Relaxed structures from a DFT study of Tl on Al's site at the I1 stacking fault on (0001) in AlN (P63mc)

They can include metastable forms and reference structures, such as a clean host or a free molecule. Learned potentials proposed many of the starting structures, and made any amorphous part.

A guest at one site (Al131N132Tl), relaxed in r2SCAN:
264
Lattice="9.3213 -5.3817 0 0 10.7633 0 -1.5536 0.8969 27.4203" pbc="T T T"
N 4.66 -2.69 1.875
N 7.769 -2.691 1.877
N 0.001 0.001 1.877
N 3.107 0.001 1.877
N 6.214 0.001 1.875
N 1.554 2.691 1.877
N 4.66 2.691 1.877
N 7.769 2.692 1.875
N 0 5.381 1.876
N 3.107 5.381 1.875
N 6.215 5.383 1.876
N 1.554 8.074 1.877
Al 7.769 -4.485 2.467
Al 3.107 -1.793 2.467
Al 6.214 -1.793 2.464
Al 1.554 0.897 2.469
Al 4.66 0.897 2.467
Al 7.768 0.897 2.464
Al 0.001 3.588 2.467
Al 3.107 3.588 2.467
Al 6.215 3.588 2.464
Al 1.554 6.279 2.464
Al 4.661 6.279 2.464
Al 0 8.971 2.467
N 7.769 -4.485 4.364
N 3.108 -1.792 4.364
N 6.214 -1.793 4.358
N 1.554 0.897 4.366
N 4.66 0.896 4.364
N 7.768 0.897 4.359
N 0.001 3.588 4.364
N 3.106 3.588 4.364
N 6.215 3.588 4.358
N 1.554 6.279 4.358
N 4.661 6.279 4.359
N 0 8.971 4.364
Al 4.663 -2.691 4.95
Al 7.766 -2.689 4.949
Al 6.216 -0.001 4.95
Al 4.663 2.692 4.949
Al 7.766 2.691 4.949
Al 0.001 5.384 4.949
Al 3.107 5.384 4.949
Al 6.213 5.381 4.949
Al 1.554 8.071 4.949
Al 0.001 0.001 4.957
Al 3.107 0.001 4.957
Al 1.554 2.691 4.957
N 4.665 -2.692 6.844
N 7.764 -2.688 6.842
N 6.218 -0.002 6.844
N 4.665 2.693 6.842
N 7.765 2.69 6.844
N 0.001 5.386 6.844
N 3.107 5.386 6.844
N 6.212 5.38 6.844
N 1.554 8.069 6.842
N 0.001 0.001 6.857
N 3.107 0.001 6.858
N 1.554 2.691 6.857
Al 7.76 -4.48 7.431
Al 6.213 -1.793 7.441
Al 4.67 0.901 7.431
Al 7.768 0.897 7.438
Al -0.007 3.594 7.431
Al 3.115 3.593 7.431
Al 6.216 3.589 7.441
Al 1.554 6.278 7.441
Al 4.661 6.279 7.438
Al 0 8.961 7.431
Al 3.108 8.961 7.431
Al 1.554 0.897 7.452
N 6.212 -1.792 9.342
N 4.678 0.905 9.321
N 7.768 0.897 9.334
N -0.015 3.599 9.321
N 3.123 3.599 9.321
N 6.217 3.59 9.342
N 1.554 6.276 9.342
N 4.661 6.279 9.334
N 7.751 6.287 9.321
N -0.001 8.951 9.321
N 3.109 8.951 9.321
N 1.554 0.897 9.368
Al 7.767 -2.69 9.929
Al 3.142 -0.019 9.893
Al 6.222 0.001 9.934
Al 1.554 2.731 9.893
Al 4.662 2.692 9.929
Al 7.765 2.685 9.934
Al -0.003 5.388 9.934
Al 3.112 5.388 9.934
Al 6.208 5.382 9.934
Al 1.554 8.072 9.929
Al 4.665 8.067 9.934
Al -0.034 10.744 9.893
N 7.775 -2.694 11.836
N 3.319 -0.122 11.758
N 6.25 -0.009 11.836
N 4.655 2.687 11.836
N 7.743 2.665 11.836
N 1.554 2.936 11.758
N -0.009 5.417 11.836
N 3.117 5.417 11.836
N 6.18 5.373 11.836
N 4.687 8.047 11.836
N 1.554 8.08 11.836
N -0.211 10.641 11.758
Al 6.219 -1.796 12.43
Al 4.718 0.895 12.435
Al 7.768 0.897 12.44
Al -0.026 3.638 12.435
Al 3.134 3.638 12.435
Al 6.21 3.586 12.43
Al 1.554 6.284 12.43
Al 4.661 6.279 12.44
Al 7.712 6.277 12.435
Al -0.03 8.922 12.435
Al 3.138 8.922 12.435
Tl 1.554 0.898 12.469
N 6.212 -1.792 14.349
N 6.218 3.59 14.349
N 1.554 6.275 14.349
N 7.767 -4.48 14.353
N 4.663 0.902 14.352
N 7.769 0.897 14.355
N -0.004 3.587 14.352
N 3.113 3.587 14.353
N 4.662 6.279 14.355
N 0.004 8.966 14.353
N 3.105 8.966 14.352
N 1.554 0.897 14.656
Al 6.21 -3.584 14.961
Al 4.658 -0.895 14.959
Al 7.763 -0.894 14.961
Al -0.031 1.813 15.018
Al 3.14 1.813 15.018
Al 6.22 1.797 14.961
Al 1.554 4.481 14.959
Al 4.667 4.488 14.961
Al 7.772 4.487 14.958
Al 0.001 7.17 14.961
Al 3.108 7.17 14.961
Al 1.554 9.829 15.018
N 6.212 -3.586 16.859
N 4.66 -0.896 16.86
N 7.766 -0.894 16.859
N -0.023 1.808 16.904
N 3.132 1.808 16.904
N 6.219 1.795 16.859
N 1.554 4.483 16.86
N 4.664 4.487 16.859
N 7.77 4.486 16.86
N 0 7.172 16.859
N 3.109 7.172 16.859
N 1.554 9.839 16.904
Al 1.554 0.897 17.436
Al 6.214 -1.793 17.453
Al 4.672 0.896 17.469
Al 7.769 0.897 17.453
Al -0.003 3.598 17.469
Al 3.112 3.598 17.469
Al 6.216 3.588 17.453
Al 1.554 6.278 17.453
Al 4.661 6.279 17.453
Al 7.758 6.277 17.469
Al -0.006 8.961 17.469
Al 3.115 8.961 17.469
N 1.554 0.897 19.345
N 3.114 -1.797 19.361
N 6.216 -1.794 19.35
N 4.667 0.894 19.361
N 7.768 0.897 19.35
N 0.001 3.595 19.361
N 3.108 3.595 19.361
N 6.214 3.587 19.35
N 1.554 6.28 19.35
N 4.661 6.279 19.35
N 7.762 6.276 19.361
N -0.005 8.966 19.361
Al 6.213 -3.587 19.946
Al 1.554 -0.896 19.937
Al 4.665 -0.898 19.949
Al 7.767 -0.895 19.946
Al 0.002 1.794 19.937
Al 3.107 1.794 19.937
Al 6.217 1.795 19.946
Al 1.554 4.489 19.949
Al 4.663 4.487 19.946
Al 7.765 4.483 19.949
Al 0 7.174 19.946
Al 3.108 7.174 19.946
N 6.213 -3.586 21.841
N 1.554 -0.897 21.836
N 4.662 -0.897 21.843
N 7.767 -0.896 21.841
N 0 1.794 21.836
N 3.108 1.794 21.836
N 6.216 1.795 21.842
N 1.554 4.486 21.843
N 4.663 4.486 21.842
N 7.767 4.484 21.843
N 0.001 7.174 21.842
N 3.107 7.174 21.842
Al 7.769 -4.484 22.428
Al 3.107 -1.794 22.429
Al 6.215 -1.793 22.433
Al 1.554 0.897 22.426
Al 4.661 0.898 22.429
Al 7.768 0.897 22.433
Al 0 3.587 22.428
Al 3.108 3.587 22.428
Al 6.215 3.588 22.433
Al 1.554 6.279 22.433
Al 4.661 6.279 22.433
Al 0.001 8.97 22.428
N 7.768 -4.484 24.325
N 3.107 -1.793 24.325
N 6.215 -1.794 24.328
N 1.554 0.897 24.323
N 4.661 0.898 24.325
N 7.768 0.897 24.328
N 0 3.588 24.325
N 3.108 3.588 24.325
N 6.214 3.588 24.328
N 1.554 6.279 24.328
N 4.661 6.279 24.328
N 0.001 8.97 24.325
Al 6.215 -3.588 24.916
Al 1.554 -0.896 24.914
Al 4.661 -0.896 24.915
Al 7.769 -0.897 24.916
Al 0.001 1.794 24.915
Al 3.107 1.794 24.914
Al 6.214 1.794 24.916
Al 1.554 4.484 24.915
Al 4.66 4.485 24.916
Al 7.769 4.486 24.915
Al 0 7.177 24.916
Al 3.107 7.176 24.916
N 6.215 -3.588 26.812
N 1.554 -0.896 26.81
N 4.661 -0.897 26.811
N 7.768 -0.897 26.812
N 0 1.794 26.811
N 3.107 1.794 26.81
N 6.214 1.794 26.812
N 1.554 4.485 26.811
N 4.66 4.485 26.812
N 7.768 4.486 26.811
N 0 7.176 26.812
N 3.107 7.176 26.811
Al 3.107 -1.793 27.4
Al 6.215 -1.794 27.401
Al -1.553 0.897 27.401
Al 1.554 0.898 27.401
Al 4.66 0.898 27.4
Al 7.768 0.897 27.401
Al 0 3.588 27.401
Al 3.107 3.588 27.401
Al 6.215 3.588 27.4
Al 1.554 6.279 27.4
Al 4.661 6.279 27.401
Al 0 8.971 27.401

A guest at one site (Al131N132Tl), relaxed in r2SCAN:
264
Lattice="9.3213 -5.3817 0 0 10.7633 0 -1.5536 0.8969 27.4203" pbc="T T T"
N 4.661 -2.691 1.882
N 7.769 -2.692 1.882
N 0.001 0 1.882
N 3.107 0 1.881
N 6.215 0 1.882
N 1.554 2.69 1.882
N 4.661 2.69 1.882
N 7.769 2.69 1.882
N 0.001 5.381 1.882
N 3.108 5.381 1.882
N 6.215 5.382 1.882
N 1.554 8.072 1.882
Al 7.769 -4.485 2.473
Al 3.108 -1.794 2.472
Al 6.215 -1.795 2.471
Al 1.554 0.897 2.472
Al 4.661 0.896 2.472
Al 7.769 0.896 2.472
Al 0.001 3.587 2.473
Al 3.107 3.587 2.471
Al 6.215 3.587 2.471
Al 1.554 6.278 2.471
Al 4.661 6.278 2.472
Al 0.001 8.97 2.471
N 7.769 -4.485 4.369
N 3.108 -1.794 4.367
N 6.216 -1.795 4.367
N 1.554 0.897 4.369
N 4.661 0.896 4.367
N 7.769 0.897 4.368
N 0.001 3.587 4.369
N 3.107 3.587 4.367
N 6.214 3.588 4.367
N 1.554 6.278 4.367
N 4.661 6.278 4.368
N 0.001 8.97 4.367
Al 4.662 -2.691 4.956
Al 7.769 -2.691 4.96
Al 0.001 0 4.96
Al 3.108 -0.001 4.959
Al 6.215 -0.001 4.956
Al 1.554 2.69 4.96
Al 4.661 2.69 4.956
Al 7.769 2.691 4.956
Al 0.001 5.381 4.959
Al 3.107 5.381 4.956
Al 6.215 5.381 4.959
Al 1.554 8.073 4.956
N 4.663 -2.691 6.851
N 7.769 -2.691 6.857
N 0.001 0 6.857
N 3.108 -0.001 6.856
N 6.216 -0.001 6.851
N 1.554 2.69 6.857
N 4.66 2.69 6.851
N 7.769 2.692 6.851
N 0.001 5.382 6.856
N 3.107 5.38 6.851
N 6.214 5.381 6.856
N 1.554 8.073 6.851
Al 7.768 -4.486 7.446
Al 6.214 -1.794 7.445
Al 1.555 0.896 7.446
Al 4.664 0.897 7.441
Al 7.766 0.899 7.441
Al 0.001 3.588 7.446
Al 3.108 3.588 7.445
Al 6.214 3.584 7.441
Al 1.556 6.281 7.441
Al 4.658 6.279 7.441
Al 0.001 8.968 7.445
Al 3.109 8.966 7.441
N 6.215 -1.794 9.342
N 1.558 0.894 9.345
N 4.669 0.897 9.335
N 7.764 0.903 9.335
N 0.001 3.592 9.345
N 3.108 3.587 9.342
N 6.211 3.581 9.335
N 1.558 6.285 9.335
N 4.654 6.278 9.335
N 7.765 6.276 9.345
N 0.001 8.969 9.342
N 3.111 8.962 9.335
Al 7.767 -2.69 9.931
Al 3.122 -0.009 9.916
Al 6.219 0 9.935
Al 1.556 2.691 9.931
Al 4.659 2.687 9.935
Al 7.766 2.694 9.935
Al 0.001 5.398 9.916
Al 3.103 5.381 9.935
Al 6.201 5.373 9.916
Al 1.556 8.076 9.935
Al 4.663 8.068 9.935
Al 0.001 10.761 9.931
N 7.772 -2.694 11.831
N 0.001 0.004 11.831
N 3.141 -0.02 11.8
N 6.228 -0.004 11.835
N 1.55 2.688 11.831
N 4.651 2.681 11.835
N 7.765 2.704 11.835
N 0.001 5.419 11.8
N 3.094 5.378 11.835
N 6.182 5.362 11.8
N 1.558 8.085 11.835
N 4.671 8.062 11.835
Al 3.122 -1.799 12.427
Al 6.223 -1.799 12.432
Al 1.591 0.876 12.373
Al 4.672 0.887 12.427
Al 7.771 0.911 12.427
Al 0.001 3.629 12.373
Al 3.1 3.583 12.432
Al 6.201 3.583 12.427
Al 1.551 6.293 12.427
Al 4.65 6.268 12.427
Al 7.732 6.257 12.373
Al 0.001 8.978 12.432
N 1.774 0.769 14.244
N 0.001 3.842 14.244
N 7.548 6.151 14.244
N 4.699 0.881 14.341
N 7.763 0.937 14.341
N 6.182 3.562 14.341
N 1.56 6.319 14.341
N 4.623 6.263 14.341
N 3.14 8.944 14.341
N 6.226 -1.801 14.35
N 3.097 3.581 14.35
N 0.001 8.982 14.35
Al 7.749 -0.843 14.948
Tl 0.001 1.793 14.921
Al 3.165 1.783 14.948
Al 7.73 4.44 14.948
Al 1.573 4.539 14.948
Al 6.158 7.164 14.948
Al 1.592 9.822 14.948
Al 4.672 -0.903 14.952
Al 6.215 1.793 14.954
Al 4.651 4.478 14.952
Al 0.001 7.187 14.952
Al 3.108 7.175 14.954
N 1.56 -0.895 16.852
N 4.666 -0.9 16.855
N 7.774 -0.894 16.852
N 3.108 1.787 16.852
N 6.215 1.793 16.856
N 1.549 4.488 16.852
N 4.656 4.481 16.855
N 7.763 4.487 16.852
N 0.001 7.181 16.855
N 3.108 7.175 16.856
N 6.214 7.169 16.852
N 0.001 1.793 17.114
Al 6.221 -1.798 17.447
Al 3.102 3.584 17.447
Al 0.001 8.976 17.447
Al 3.113 -1.796 17.45
Al 1.581 0.881 17.505
Al 4.666 0.893 17.45
Al 7.769 0.902 17.45
Al 0.001 3.618 17.505
Al 6.21 3.585 17.45
Al 1.553 6.284 17.45
Al 4.657 6.275 17.45
Al 7.742 6.263 17.505
N 3.11 -1.796 19.349
N 6.218 -1.796 19.349
N 4.664 0.896 19.349
N 7.768 0.899 19.349
N 3.105 3.586 19.349
N 6.213 3.585 19.349
N 1.555 6.281 19.349
N 4.658 6.277 19.349
N 0.001 8.972 19.349
N 1.575 0.885 19.391
N 0.001 3.611 19.391
N 7.748 6.266 19.391
Al 4.662 -0.898 19.942
Al 0.001 1.793 19.932
Al 6.215 1.793 19.942
Al 4.66 4.484 19.942
Al 0.001 7.176 19.942
Al 3.108 7.175 19.942
Al 7.762 -0.89 19.958
Al 3.118 1.795 19.958
Al 1.56 4.492 19.958
Al 7.765 4.475 19.958
Al 6.205 7.177 19.958
Al 1.558 9.857 19.958
N 4.66 -0.897 21.84
N 0.001 1.793 21.838
N 6.215 1.793 21.84
N 4.662 4.485 21.84
N 0.001 7.174 21.84
N 3.108 7.175 21.84
N 6.209 -3.585 21.85
N 7.763 -0.894 21.85
N 3.113 1.796 21.85
N 1.559 4.487 21.85
N 7.768 4.478 21.85
N 1.554 9.86 21.85
Al 7.769 -4.485 22.428
Al 3.11 -1.796 22.436
Al 6.212 -1.793 22.439
Al 1.554 0.897 22.429
Al 4.663 0.896 22.436
Al 7.768 0.899 22.436
Al 0.001 3.587 22.428
Al 3.111 3.589 22.439
Al 6.213 3.586 22.436
Al 1.555 6.28 22.436
Al 4.659 6.277 22.436
Al 0.001 8.966 22.439
N 7.768 -4.485 24.327
N 3.109 -1.795 24.331
N 6.214 -1.794 24.333
N 1.554 0.896 24.327
N 4.663 0.895 24.331
N 7.769 0.898 24.331
N 0.001 3.588 24.327
N 3.109 3.588 24.333
N 6.213 3.587 24.331
N 1.554 6.28 24.331
N 4.66 6.277 24.331
N 0.001 8.968 24.333
Al 6.215 -3.589 24.919
Al 1.555 -0.897 24.919
Al 4.661 -0.897 24.923
Al 7.769 -0.897 24.919
Al 0.001 1.793 24.917
Al 3.108 1.793 24.919
Al 6.215 1.793 24.922
Al 1.553 4.484 24.919
Al 4.661 4.484 24.923
Al 7.768 4.485 24.919
Al 0.001 7.175 24.923
Al 3.108 7.175 24.922
N 6.215 -3.588 26.816
N 1.554 -0.897 26.816
N 4.661 -0.897 26.818
N 7.769 -0.897 26.816
N 0.001 1.793 26.814
N 3.108 1.793 26.816
N 6.215 1.793 26.818
N 1.554 4.484 26.816
N 4.661 4.484 26.818
N 7.768 4.485 26.816
N 0.001 7.175 26.818
N 3.108 7.175 26.818
Al 3.107 -1.794 27.407
Al 6.215 -1.795 27.406
Al -1.553 0.897 27.406
Al 1.554 0.897 27.405
Al 4.661 0.897 27.407
Al 0 3.587 27.406
Al 3.107 3.587 27.406
Al 6.215 3.588 27.407
Al -1.553 6.278 27.407
Al 1.554 6.278 27.407
Al 4.662 6.278 27.407
Al 0.001 8.969 27.406

A guest at one site (Al131N132Tl), relaxed in r2SCAN:
264
Lattice="9.3213 -5.3817 0 0 10.7633 0 -1.5536 0.8969 27.4203" pbc="T T T"
N 4.661 -2.691 1.868
N 7.768 -2.69 1.873
N 0.001 0 1.873
N 3.106 0 1.873
N 6.215 0 1.866
N 1.554 2.691 1.875
N 4.66 2.692 1.873
N 7.768 2.691 1.868
N 0 5.381 1.873
N 3.108 5.381 1.873
N 6.214 5.381 1.866
N 1.554 8.073 1.867
Al 6.213 -1.792 2.459
Al 1.554 0.897 2.466
Al 4.663 0.896 2.458
Al 7.766 0.898 2.459
Al 0 3.588 2.466
Al 3.107 3.588 2.466
Al 6.216 3.589 2.459
Al 1.554 6.281 2.458
Al 4.663 6.279 2.459
Al 7.766 6.277 2.458
Al 0.001 8.967 2.459
Al 3.107 8.967 2.459
N 1.554 6.283 4.35
N 6.211 -1.791 4.353
N 1.554 0.896 4.365
N 4.665 0.895 4.35
N 7.764 0.899 4.353
N 0 3.588 4.365
N 3.108 3.588 4.365
N 6.218 3.591 4.353
N 4.665 6.28 4.353
N 7.764 6.276 4.35
N 0.001 8.965 4.353
N 3.107 8.965 4.353
Al 4.661 -2.691 4.948
Al 7.759 -2.695 4.939
Al 3.116 -0.006 4.939
Al 4.67 2.687 4.939
Al 7.768 2.691 4.948
Al -0.001 5.392 4.939
Al 3.108 5.392 4.939
Al -0.008 10.758 4.939
Al 6.215 0 4.952
Al 1.554 2.691 4.958
Al 6.214 5.381 4.952
Al 1.554 8.073 4.952
N 4.661 -2.691 6.844
N 7.749 -2.699 6.828
N 3.124 -0.012 6.828
N 4.679 2.682 6.828
N 7.768 2.691 6.844
N -0.002 5.402 6.828
N 3.109 5.402 6.828
N -0.016 10.752 6.828
N 6.216 -0.001 6.852
N 1.554 2.691 6.871
N 6.212 5.381 6.852
N 1.554 8.075 6.852
Al 7.768 -4.484 7.44
Al 6.207 -1.794 7.443
Al 1.554 0.858 7.396
Al 4.66 0.897 7.44
Al 7.765 0.903 7.443
Al -0.034 3.608 7.396
Al 3.141 3.608 7.396
Al 6.221 3.588 7.443
Al 1.554 6.278 7.44
Al 4.664 6.285 7.443
Al -0.004 8.964 7.443
Al 3.111 8.964 7.443
N 7.779 -4.478 9.349
N 6.178 -1.783 9.346
N 1.553 0.651 9.257
N 4.65 0.904 9.349
N 7.74 0.923 9.346
N 6.25 3.599 9.346
N -0.214 3.711 9.256
N 3.32 3.711 9.257
N 1.553 6.266 9.349
N 4.688 6.305 9.346
N -0.009 8.933 9.346
N 3.116 8.933 9.346
Al 4.661 -2.691 9.949
Al 7.714 -2.681 9.943
Al 3.126 -0.051 9.943
Al 6.206 0.005 9.939
Al 4.714 2.701 9.943
Al 7.768 2.691 9.949
Al -0.035 5.424 9.943
Al 3.142 5.423 9.943
Al 6.222 5.386 9.939
Al 1.554 8.063 9.939
Al -0.019 10.712 9.943
Tl 1.553 2.691 9.963
N 6.208 0.004 11.845
N 6.22 5.385 11.845
N 1.554 8.066 11.845
N 4.661 -2.691 11.853
N 7.768 -2.684 11.85
N 0.006 -0.003 11.85
N 3.101 -0.003 11.85
N 4.66 2.698 11.85
N 7.768 2.691 11.853
N -0.006 5.378 11.85
N 3.113 5.378 11.85
N 1.554 2.691 12.134
Al 7.773 -4.481 12.441
Al 6.209 -1.788 12.445
Al 4.655 0.9 12.441
Al 7.76 0.898 12.445
Al 6.219 3.594 12.445
Al 1.553 6.272 12.441
Al 4.668 6.28 12.445
Al 0.002 8.962 12.446
Al 3.105 8.962 12.446
Al 1.554 0.863 12.513
Al -0.03 3.605 12.513
Al 3.137 3.605 12.513
N 7.772 -4.482 14.355
N 6.21 -1.789 14.358
N 1.554 0.874 14.41
N 4.656 0.899 14.355
N 7.762 0.898 14.358
N -0.02 3.599 14.41
N 3.127 3.599 14.41
N 6.218 3.592 14.358
N 1.554 6.273 14.355
N 4.667 6.279 14.358
N 0.002 8.964 14.358
N 3.105 8.964 14.358
Al 6.218 -3.584 14.961
Al 4.655 -0.896 14.961
Al 7.752 -0.888 14.984
Al -0.001 1.793 14.981
Al 3.109 1.793 14.981
Al 6.211 1.798 14.961
Al 1.554 4.486 14.981
Al 4.676 4.494 14.984
Al 7.773 4.485 14.961
Al -0.002 7.17 14.961
Al 3.109 7.17 14.961
Al 1.554 9.848 14.984
N 6.216 -3.586 16.859
N 4.658 -0.897 16.859
N 7.76 -0.892 16.874
N -0.002 1.793 16.873
N 3.109 1.793 16.873
N 6.213 1.796 16.859
N 1.554 4.486 16.873
N 4.669 4.489 16.874
N 7.77 4.485 16.859
N -0.001 7.173 16.859
N 3.108 7.173 16.859
N 1.554 9.857 16.874
Al 6.21 -1.794 17.456
Al 1.554 0.893 17.455
Al 4.662 0.896 17.456
Al 7.765 0.9 17.456
Al -0.003 3.589 17.455
Al 3.11 3.589 17.455
Al 6.218 3.588 17.457
Al 1.554 6.28 17.456
Al 4.663 6.282 17.457
Al 7.766 6.278 17.456
Al -0.002 8.965 17.456
Al 3.109 8.965 17.457
N 3.109 -1.795 19.351
N 6.213 -1.795 19.351
N 1.554 0.895 19.351
N 4.663 0.896 19.351
N 7.768 0.899 19.351
N -0.001 3.588 19.351
N 3.108 3.588 19.351
N 6.216 3.587 19.351
N 1.554 6.28 19.351
N 4.661 6.28 19.351
N 7.766 6.277 19.351
N -0.001 8.968 19.351
Al 6.214 -3.588 19.943
Al 4.661 -0.897 19.943
Al 7.767 -0.897 19.939
Al 0 1.794 19.939
Al 3.107 1.793 19.939
Al 6.214 1.794 19.943
Al 1.554 4.485 19.939
Al 4.662 4.485 19.94
Al 7.768 4.484 19.943
Al 0 7.175 19.943
Al 3.107 7.175 19.943
Al 1.554 9.865 19.94
N 6.215 -3.588 21.837
N 1.554 -0.898 21.835
N 4.661 -0.897 21.837
N 7.767 -0.897 21.835
N 0 1.794 21.835
N 3.107 1.793 21.835
N 6.214 1.794 21.837
N 1.554 4.485 21.835
N 4.661 4.485 21.835
N 7.768 4.485 21.837
N 0 7.175 21.837
N 3.107 7.175 21.837
Al 7.768 -4.485 22.426
Al 3.107 -1.794 22.426
Al 6.215 -1.794 22.426
Al 1.554 0.897 22.425
Al 4.66 0.897 22.426
Al 7.768 0.896 22.426
Al 0 3.588 22.425
Al 3.107 3.588 22.425
Al 6.214 3.588 22.426
Al 1.554 6.278 22.426
Al 4.661 6.278 22.427
Al 0 8.969 22.427
N 7.768 -4.485 24.321
N 3.107 -1.794 24.321
N 6.215 -1.794 24.321
N 1.553 0.897 24.32
N 4.66 0.897 24.321
N 7.768 0.896 24.321
N 0 3.588 24.32
N 3.107 3.588 24.32
N 6.214 3.588 24.321
N 1.554 6.278 24.321
N 4.661 6.278 24.322
N 0 8.969 24.322
Al 6.215 -3.588 24.911
Al 1.554 -0.897 24.91
Al 4.661 -0.897 24.91
Al 7.768 -0.897 24.912
Al 0 1.794 24.911
Al 3.107 1.794 24.911
Al 6.215 1.794 24.911
Al 1.553 4.484 24.911
Al 4.66 4.484 24.91
Al 7.768 4.485 24.911
Al 0 7.175 24.911
Al 3.107 7.175 24.911
N 6.215 -3.588 26.807
N 1.554 -0.896 26.805
N 4.661 -0.898 26.805
N 7.769 -0.898 26.807
N 0 1.794 26.807
N 3.107 1.794 26.806
N 6.215 1.793 26.805
N 1.553 4.484 26.807
N 4.66 4.484 26.805
N 7.768 4.485 26.805
N 0 7.175 26.807
N 3.107 7.175 26.805
Al 3.107 -1.794 27.394
Al 6.215 -1.794 27.397
Al -1.553 0.897 27.397
Al 1.553 0.897 27.397
Al 4.661 0.897 27.393
Al 7.768 0.896 27.397
Al 0 3.588 27.399
Al 3.107 3.588 27.397
Al 6.214 3.588 27.394
Al 1.554 6.278 27.397
Al 4.661 6.278 27.394
Al 0 8.97 27.394
